Relaxed structures: P4/mbm YB4(100) on I-42d CaGeN2(110)

2 cells of YB4(100) on 2 of CaGeN2(110), with [010] along [001]; the film is strained by −0.4% and −4.2% in the plane and +0.6% along its normal. The learned potential PET-MAD placed the film on the substrate, for up to three pairs of terminations. DFT then relaxed up to 6 Å on each side of the interface, with the rest of the substrate held and the rest of the film rigid, and the same atoms of each slab alone.

The interface (64 B, 20 Ca, 20 Ge, 40 N and 16 Y atoms), relaxed in r2SCAN+rVV10:
160
Lattice="4.7829 5.2024 0 -5.6585 5.2024 0 0 0 48" pbc="T T F"
N -1.211 5.138 7.39
N 4.01 5.138 7.39
Ca -0.342 2.442 7.516
Ca -0.779 7.644 7.516
Ge -2.823 5.354 8.025
Ge 2.398 5.353 8.025
N -3.797 6.898 8.12
N 1.424 6.898 8.12
N -3.385 4.334 9.421
N 1.835 4.334 9.421
Ca -5.529 5.261 9.617
Ca -0.309 5.261 9.617
Ge 2.38 2.594 9.679
Ge 1.943 7.796 9.679
N -1.043 2.167 9.915
N -1.481 7.369 9.915
N 1.563 2.141 11.279
N 1.125 7.343 11.279
Ge -0.22 2.609 11.549
Ge -0.658 7.811 11.549
Ca -2.995 5.225 11.602
Ca 2.226 5.225 11.602
N -0.801 4.347 11.861
N -1.239 9.55 11.861
N -0.593 1.745 13.172
N -1.031 6.947 13.172
Ge 0 0 13.476
Ca -2.829 2.601 13.476
Ca 2.391 2.601 13.476
Ge -0.438 5.202 13.476
N -3.87 4.758 13.78
N 1.351 4.758 13.78
N -1.26 4.758 15.094
N 3.961 4.758 15.094
Ca -0.219 2.601 15.398
Ge -3.048 5.202 15.398
Ge 2.173 5.202 15.398
Ca -0.657 7.803 15.398
N -3.641 6.947 15.702
N 1.58 6.947 15.702
N -3.422 4.346 17.015
N 1.799 4.346 17.015
Ca 0 0 17.32
Ge -2.829 2.601 17.32
Ge 2.391 2.601 17.32
Ca -0.438 5.202 17.32
N -1.041 2.157 17.624
N -1.479 7.359 17.624
N 1.57 2.157 18.937
N 1.132 7.359 18.937
Ge -0.219 2.601 19.241
Ca -3.048 5.202 19.241
Ca 2.173 5.202 19.241
Ge -0.657 7.803 19.241
N -0.812 4.346 19.546
N -1.249 9.549 19.546
N -0.643 1.712 20.821
N -0.966 6.97 20.884
Ca -3.245 7.808 21.13
Ge -0.433 5.211 21.183
Ca 1.845 7.815 21.159
Ge -0.868 10.379 21.162
N -3.822 4.898 21.409
N 1.323 4.694 21.535
N 3.985 4.588 22.724
Ca -0.272 2.713 22.892
N -1.24 4.866 22.857
Ge -3.062 5.21 23.071
Ge 2.25 5.181 23.116
Ca -1.122 7.502 23.209
N 2.21 7.019 23.298
N -3.446 7.025 23.428
N -3.473 4.316 24.626
Ca 0.126 0.139 24.848
N 1.942 4.489 24.824
Ge 1.243 7.629 24.76
Ge 1.687 2.642 25.14
Ca -1.238 4.306 25.579
N 2.421 7.272 26.169
N -2.721 7.849 26.66
Y 2.379 5.074 27.06
Y -0.471 7.696 27.306
B -2.352 2.577 27.483
B -5.398 5.159 27.457
B -3.117 7.536 28.021
B -0.286 5.009 28.162
B -4.305 6.315 28.345
B -1.385 3.745 28.408
B -3.094 3.6 28.63
B -4.259 4.653 28.617
B -0.282 0.978 28.697
B -1.408 2.054 28.777
B 1.683 7.122 28.991
B -1.169 9.688 28.991
B 0.543 5.893 29.319
B -2.28 8.425 29.323
Y 0.651 3.151 29.942
B -4.923 5.57 29.939
B -2.127 3.022 29.954
Y -2.178 5.733 29.961
Y 3.04 5.743 30.944
Y 0.202 8.342 30.931
B 0.328 5.618 31.01
B -2.527 8.192 31.002
B -1.883 3.271 31.642
B -4.689 5.843 31.637
B -0.731 4.48 31.994
B -3.56 7.073 31.993
B -0.718 6.169 32.249
B 2.105 3.562 32.251
B 0.957 4.626 32.252
B -1.873 7.223 32.255
B 0.963 6.32 32.536
B -1.869 8.919 32.518
B 2.079 7.558 32.88
B -0.751 10.159 32.88
B -0.064 5.194 33.507
B -2.893 7.795 33.507
Y 0.02 2.454 33.564
Y -2.809 5.056 33.564
Y 2.41 5.057 34.508
Y -0.419 7.658 34.508
B -2.456 2.593 34.563
B -5.285 5.194 34.563
B -0.313 4.956 35.191
B -3.142 7.557 35.191
B -1.436 3.72 35.541
B -4.265 6.321 35.541
B -0.286 0.967 35.815
B -1.435 2.028 35.815
B -3.116 3.568 35.815
B -4.265 4.629 35.815
B 1.665 7.084 36.092
B -1.165 9.685 36.092
B 0.538 5.863 36.466
B -2.292 8.464 36.466
B -2.095 2.996 37.053
Y 0.657 3.156 37.146
B -4.924 5.597 37.053
Y -2.172 5.757 37.146
B 0.276 5.578 38.142
Y 3.005 5.703 38.117
B -2.553 8.179 38.142
Y 0.176 8.304 38.117
B -1.872 3.245 38.747
B -4.701 5.846 38.747
B -0.735 4.477 39.053
B -3.565 7.078 39.053
B 2.103 3.563 39.435
B 0.947 4.628 39.435
B -0.726 6.165 39.435
B -1.883 7.229 39.435
B 0.941 6.299 39.813
B -1.888 8.9 39.813
B 2.072 7.529 39.862
B -0.757 10.13 39.862
Y 0.027 2.471 40.637
Y -2.802 5.072 40.637
B -0.164 5.099 40.638
B -2.994 7.7 40.638

The strained slab of P4/mbm YB4(100) alone (64 B and 16 Y atoms), relaxed in r2SCAN+rVV10:
80
Lattice="4.7829 5.2024 0 -5.6585 5.2024 0 0 0 26.88" pbc="T T F"
B -2.556 2.485 6.828
B -5.385 5.086 6.828
Y 2.458 5.098 6.824
Y -0.372 7.7 6.824
B -1.436 3.703 7.681
B -0.312 4.925 7.664
B -4.265 6.304 7.681
B -3.141 7.526 7.664
B -0.28 0.959 8.031
B -1.438 2.023 8.032
B -3.11 3.56 8.031
B -4.268 4.625 8.032
B 1.671 7.083 8.42
B -1.158 9.684 8.42
B 0.545 5.858 8.745
B -2.284 8.459 8.745
B -2.106 2.975 9.329
Y 0.636 3.116 9.327
B -4.936 5.576 9.329
Y -2.193 5.717 9.327
Y 3.052 5.747 10.348
Y 0.223 8.348 10.348
B 0.322 5.612 10.425
B -2.507 8.213 10.425
B -1.852 3.253 11.03
B -4.682 5.854 11.031
B -0.722 4.477 11.399
B -3.551 7.078 11.399
B 2.114 3.566 11.657
B 0.964 4.625 11.657
B -0.715 6.167 11.657
B -1.865 7.226 11.657
B 0.967 6.318 11.942
B -1.862 8.919 11.942
B 2.089 7.56 12.283
B -0.74 10.161 12.283
B -0.053 5.197 12.911
B -2.882 7.798 12.911
Y 0.031 2.457 12.968
Y -2.798 5.058 12.968
Y 2.421 5.059 13.912
Y -0.408 7.66 13.912
B -2.445 2.596 13.967
B -5.274 5.197 13.967
B -0.302 4.958 14.594
B -3.131 7.559 14.594
B -1.425 3.723 14.945
B -4.254 6.324 14.945
B -0.276 0.97 15.219
B -1.425 2.03 15.218
B -3.105 3.571 15.219
B -4.254 4.631 15.218
B 1.676 7.087 15.496
B -1.154 9.688 15.496
B 0.548 5.865 15.87
B -2.281 8.466 15.87
B -2.084 2.998 16.456
Y 0.668 3.158 16.549
B -4.913 5.599 16.456
Y -2.161 5.759 16.549
B 0.287 5.58 17.545
Y 3.016 5.705 17.521
B -2.542 8.181 17.545
Y 0.187 8.307 17.521
B -1.861 3.247 18.151
B -4.69 5.849 18.151
B -0.724 4.479 18.456
B -3.554 7.08 18.456
B 2.114 3.566 18.838
B 0.958 4.63 18.839
B -0.715 6.167 18.838
B -1.872 7.232 18.839
B 0.952 6.302 19.216
B -1.878 8.903 19.216
B 2.083 7.531 19.265
B -0.746 10.132 19.265
Y 0.038 2.473 20.041
Y -2.791 5.074 20.041
B -0.153 5.101 20.042
B -2.983 7.702 20.042
